Relaxed structures: R-3m NaTmS2(10-14) on I-42d CuGaS2(110)

4 cells of NaTmS2(10-14) on 3 of CuGaS2(110), with [1-210] along [1-10]; the film is strained by −1.2% and −3.7% in the plane and +1.5% along its normal. The learned potential PET-MAD placed the film on the substrate, for up to three pairs of terminations. DFT then relaxed up to 6 Å on each side of the interface, with the rest of the substrate held and the rest of the film rigid, and the same atoms of each slab alone.

The interface (36 Cu, 36 Ga, 28 Na, 128 S and 28 Tm atoms), relaxed in r2SCAN+rVV10:
256
Lattice="4.3727 6.0972 0 -14.9392 6.0972 0 0 0 53.76" pbc="T T F"
S -3.189 2.336 6.505
S -11.691 8.434 6.505
S -5.254 8.434 6.505
S -7.486 5.406 6.83
S -1.048 5.406 6.83
S -9.55 11.504 6.83
Cu -7.807 3.237 7.359
Cu -1.369 3.237 7.359
Ga -12.011 6.47 7.35
Ga -5.573 6.471 7.35
Ga 0.864 6.471 7.35
Cu -9.871 9.334 7.359
Cu -4.084 2.87 8.527
Cu -12.586 8.968 8.527
Cu -6.149 8.968 8.527
S 0.088 2.283 8.738
S -10.68 5.25 8.705
S -4.242 5.25 8.705
S 2.195 5.25 8.705
Ga -8.563 6.092 8.702
Ga -2.126 6.092 8.702
Ga 4.312 6.092 8.702
S -8.414 8.38 8.738
S -1.976 8.38 8.738
S -3.174 2.287 10.571
Ga -7.451 3.061 10.581
Ga -1.013 3.061 10.581
S -7.455 5.346 10.588
S -1.018 5.346 10.588
Cu -11.732 6.092 10.567
Cu -5.294 6.093 10.567
Cu 1.143 6.093 10.567
S -11.676 8.384 10.571
S -5.239 8.384 10.571
Ga -9.515 9.158 10.581
S -9.52 11.443 10.588
Cu 0 0 12.457
S 0.029 2.285 12.459
Ga -4.251 3.049 12.457
Ga 2.186 3.049 12.457
S -10.657 5.336 12.456
S -4.219 5.337 12.456
S 2.218 5.337 12.456
Cu -8.502 6.097 12.457
Cu -2.065 6.097 12.457
S -8.472 8.382 12.459
S -2.035 8.382 12.459
Ga -6.316 9.146 12.457
S -3.187 2.288 14.335
Cu -7.47 3.049 14.333
Cu -1.032 3.049 14.333
S -7.44 5.334 14.331
S -1.003 5.334 14.331
Ga -11.721 6.097 14.333
Ga -5.283 6.097 14.333
Ga 1.154 6.097 14.333
S -11.689 8.385 14.335
S -5.252 8.385 14.335
Cu -9.534 9.146 14.333
S -9.505 11.431 14.331
Ga 0 0 16.209
S 0.031 2.288 16.207
Cu -4.251 3.049 16.209
Cu 2.186 3.049 16.209
S -10.659 5.334 16.211
S -4.221 5.334 16.211
S 2.216 5.334 16.211
Ga -8.502 6.097 16.209
Ga -2.065 6.097 16.209
S -8.47 8.385 16.207
S -2.033 8.385 16.207
Cu -6.316 9.146 16.209
S -3.189 2.285 18.083
Ga -7.47 3.049 18.085
Ga -1.032 3.049 18.085
S -7.438 5.337 18.086
S -1.001 5.337 18.086
Cu -11.721 6.097 18.085
Cu -5.283 6.097 18.085
Cu 1.154 6.097 18.085
S -11.691 8.382 18.083
S -5.254 8.382 18.083
Ga -9.534 9.146 18.085
S -9.503 11.434 18.086
Cu 0 0 19.96
S 0.029 2.285 19.962
Ga -4.251 3.049 19.96
Ga 2.186 3.049 19.96
S -10.657 5.336 19.959
S -4.219 5.337 19.959
S 2.218 5.337 19.959
Cu -8.502 6.097 19.96
Cu -2.065 6.097 19.96
S -8.472 8.382 19.962
S -2.035 8.382 19.962
Ga -6.316 9.146 19.96
S -3.187 2.288 21.838
Cu -7.47 3.049 21.836
Cu -1.032 3.049 21.836
S -7.44 5.334 21.834
S -1.003 5.334 21.834
Ga -11.721 6.097 21.836
Ga -5.283 6.097 21.836
Ga 1.154 6.097 21.836
S -11.689 8.385 21.838
S -5.252 8.385 21.838
Cu -9.534 9.146 21.836
S -9.505 11.431 21.834
S -4.205 5.314 23.65
S -2.008 8.384 23.628
S 0.093 2.259 23.669
Cu -4.271 3.063 23.662
S 2.277 5.266 23.658
Ga -8.509 6.093 23.745
Ga -2.09 6.126 23.674
Cu -6.366 9.183 23.692
S -10.703 5.376 23.767
S -8.528 8.408 23.775
Ga -10.515 12.159 23.791
Cu -12.666 9.066 23.865
Cu 1.048 6.17 25.275
Ga -1.136 3.133 25.364
S -5.151 8.301 25.429
S -3.226 2.309 25.514
S -7.338 5.281 25.544
S -1.047 5.382 25.543
Cu -5.208 6.041 25.546
Ga -3.029 9.107 25.521
Cu -11.755 6.093 25.729
Ga -9.542 9.145 25.725
S -9.561 11.456 25.831
S -11.729 8.397 25.896
S -0.168 2.431 27.288
Ga -4.29 3.224 27.343
S 1.895 5.603 27.277
S -1.935 8.309 27.338
Ga -6.082 9.087 27.311
S -10.445 5.228 27.417
S -4.165 5.395 27.409
S -8.216 8.199 27.368
Ga 1.882 3.406 27.498
Cu -0.35 0.179 27.593
Cu -8.221 5.857 27.592
Cu -2.009 6.027 27.595
S -5.132 8.302 29.327
S -7.243 5.207 29.637
S -3.639 2.616 29.738
Tm 1.233 6.073 29.819
Tm -0.987 3.024 29.86
S 1.679 3.411 29.897
S -1.437 5.674 29.909
S -0.567 0.441 30.045
Tm -9.822 4.797 29.953
Na -4.467 5.536 30.004
Na -12.853 6.848 30.035
Tm -7.673 7.769 29.997
Na -2.313 8.568 29.965
Na -10.625 10.014 30.137
S -10.24 7.372 30.224
S -8.019 10.361 30.245
S -1.127 3.126 32.573
S 1.069 6.181 32.582
S -9.672 4.639 32.682
Na -6.965 5.006 32.708
Tm -1.527 5.732 32.679
S -7.476 7.688 32.685
Na -0.536 0.403 32.839
Tm -3.723 2.677 32.763
Na 1.653 3.449 32.842
S -4.168 5.308 32.845
Tm -10.118 7.265 32.837
S -1.98 8.365 32.838
Tm -7.92 10.316 32.831
Na -4.775 8.062 32.882
S -12.741 6.848 32.964
S -10.558 9.892 32.974
S -3.708 2.644 35.486
S -1.522 5.693 35.486
S -10.085 7.217 35.486
S -7.898 10.266 35.486
Na -0.978 3.039 35.61
Na -9.541 4.563 35.61
Tm -4.165 5.323 35.61
Na 1.208 6.088 35.61
Tm -12.728 6.848 35.61
Na -7.354 7.612 35.61
Tm -1.979 8.372 35.61
Tm -10.542 9.896 35.61
S -0.434 0.386 35.735
S 1.752 3.434 35.735
S -6.81 4.958 35.735
S -4.624 8.007 35.735
S -4.148 5.268 38.31
S -12.711 6.792 38.31
S -1.962 8.317 38.31
S -10.524 9.841 38.31
Tm -0.415 0.326 38.434
Na -3.604 2.614 38.434
Tm 1.771 3.374 38.434
Tm -6.791 4.899 38.434
Na -1.418 5.663 38.434
Na -9.981 7.187 38.434
Tm -4.605 7.947 38.434
Na -7.794 10.236 38.434
S -0.874 3.009 38.559
S -9.437 4.534 38.559
S 1.313 6.058 38.559
S -7.25 7.582 38.559
S -0.398 0.27 41.134
S 1.789 3.319 41.134
S -6.774 4.843 41.134
S -4.588 7.892 41.134
Tm -0.855 2.949 41.258
Tm -9.417 4.474 41.258
Na -4.044 5.238 41.258
Tm 1.332 5.998 41.258
Na -12.607 6.762 41.258
Tm -7.231 7.522 41.258
Na -1.858 8.286 41.258
Na -10.42 9.811 41.258
S -3.5 2.584 41.383
S -1.313 5.633 41.383
S -9.876 7.157 41.383
S -7.69 10.206 41.383
S -0.85 2.961 44.02
S -9.412 4.486 44.02
S 1.337 6.01 44.02
S -7.226 7.534 44.02
Na -0.327 0.276 44.15
Tm -3.486 2.543 44.145
Na 1.86 3.324 44.15
Na -6.703 4.849 44.15
Tm -1.3 5.592 44.145
Tm -9.862 7.116 44.145
Na -4.517 7.897 44.15
Tm -7.676 10.165 44.145
S -3.971 5.2 44.171
S -12.534 6.724 44.171
S -1.785 8.249 44.171
S -10.347 9.773 44.171
Tm -4.06 5.263 46.829
Tm -12.623 6.787 46.829
Tm -1.874 8.311 46.829
Tm -10.437 9.836 46.829
S -3.567 2.603 46.896
S -1.381 5.652 46.896
S -9.943 7.176 46.896
S -7.757 10.225 46.896
Na -0.773 2.909 46.993
Na -9.336 4.433 46.993
Na 1.413 5.957 46.993
Na -7.15 7.482 46.993
S -0.237 0.214 47.166
S 1.95 3.263 47.166
S -6.613 4.787 47.166
S -4.427 7.836 47.166

The strained slab of R-3m NaTmS2(10-14) alone (28 Na, 56 S and 28 Tm atoms), relaxed in r2SCAN+rVV10:
112
Lattice="4.3727 6.0972 0 -14.9392 6.0972 0 0 0 30.72" pbc="T T F"
S -0.728 0.535 6.718
S 1.458 3.584 6.718
S -7.105 5.108 6.718
S -4.918 8.157 6.719
Na -4.341 5.434 6.84
Na -12.904 6.959 6.839
Na -2.155 8.483 6.84
Na -10.717 10.007 6.841
S -3.708 2.672 6.984
S -1.522 5.721 6.984
S -10.085 7.245 6.984
S -7.898 10.293 6.984
Tm -1.064 3.084 7.067
Tm -9.627 4.609 7.067
Tm 1.122 6.133 7.067
Tm -7.441 7.657 7.067
Na -0.571 0.424 9.668
Tm -3.791 2.73 9.7
S -1.149 3.145 9.665
Na 1.615 3.473 9.67
S -9.711 4.669 9.665
Na -6.948 4.998 9.67
Tm -1.604 5.779 9.7
S 1.038 6.193 9.665
Tm -10.167 7.303 9.7
S -7.525 7.718 9.665
Na -4.761 8.046 9.669
Tm -7.981 10.352 9.7
S -4.211 5.341 9.826
S -12.773 6.865 9.826
S -2.024 8.39 9.826
S -10.587 9.914 9.826
S -3.764 2.682 12.412
S -1.577 5.731 12.412
S -10.14 7.255 12.412
S -7.954 10.304 12.412
Na -1.033 3.077 12.536
Na -9.596 4.601 12.536
Tm -4.221 5.361 12.536
Na 1.153 6.125 12.536
Tm -12.783 6.886 12.536
Na -7.41 7.65 12.536
Tm -2.034 8.41 12.536
Tm -10.597 9.934 12.536
S -0.489 0.423 12.661
S 1.697 3.472 12.661
S -6.866 4.996 12.661
S -4.679 8.045 12.661
S -4.203 5.306 15.236
S -12.766 6.83 15.236
S -2.017 8.355 15.236
S -10.58 9.879 15.236
Tm -0.47 0.364 15.36
Na -3.66 2.652 15.36
Tm 1.716 3.412 15.36
Tm -6.847 4.936 15.36
Na -1.473 5.701 15.36
Na -10.036 7.225 15.36
Tm -4.66 7.985 15.36
Na -7.85 10.274 15.36
S -0.929 3.047 15.485
S -9.492 4.571 15.485
S 1.257 6.096 15.485
S -7.306 7.62 15.485
S -0.453 0.308 18.06
S 1.733 3.357 18.06
S -6.83 4.881 18.06
S -4.643 7.93 18.06
Tm -0.91 2.987 18.184
Tm -9.473 4.512 18.184
Na -4.099 5.276 18.184
Tm 1.276 6.036 18.184
Na -12.662 6.8 18.184
Tm -7.286 7.56 18.184
Na -1.913 8.324 18.184
Na -10.476 9.849 18.184
S -3.555 2.622 18.309
S -1.369 5.671 18.309
S -9.932 7.195 18.309
S -7.745 10.244 18.309
S -0.905 2.999 20.946
S -9.468 4.524 20.946
S 1.281 6.048 20.946
S -7.281 7.572 20.946
Na -0.382 0.314 21.076
Tm -3.541 2.581 21.072
Na 1.804 3.362 21.076
Na -6.759 4.887 21.076
S -4.026 5.238 21.097
Tm -1.355 5.63 21.072
S -12.589 6.762 21.097
Tm -9.918 7.154 21.072
Na -4.572 7.935 21.076
S -1.84 8.287 21.097
S -10.403 9.811 21.097
Tm -7.731 10.203 21.072
S -3.622 2.641 23.822
Tm -4.115 5.301 23.755
S -1.436 5.69 23.822
Tm -12.678 6.825 23.755
S -9.999 7.214 23.822
Tm -1.929 8.349 23.755
Tm -10.492 9.874 23.755
S -7.812 10.263 23.822
Na -0.829 2.947 23.919
Na -9.392 4.471 23.919
Na 1.358 5.995 23.919
Na -7.205 7.52 23.919
S -0.292 0.252 24.092
S 1.894 3.301 24.092
S -6.668 4.825 24.092
S -4.482 7.874 24.092
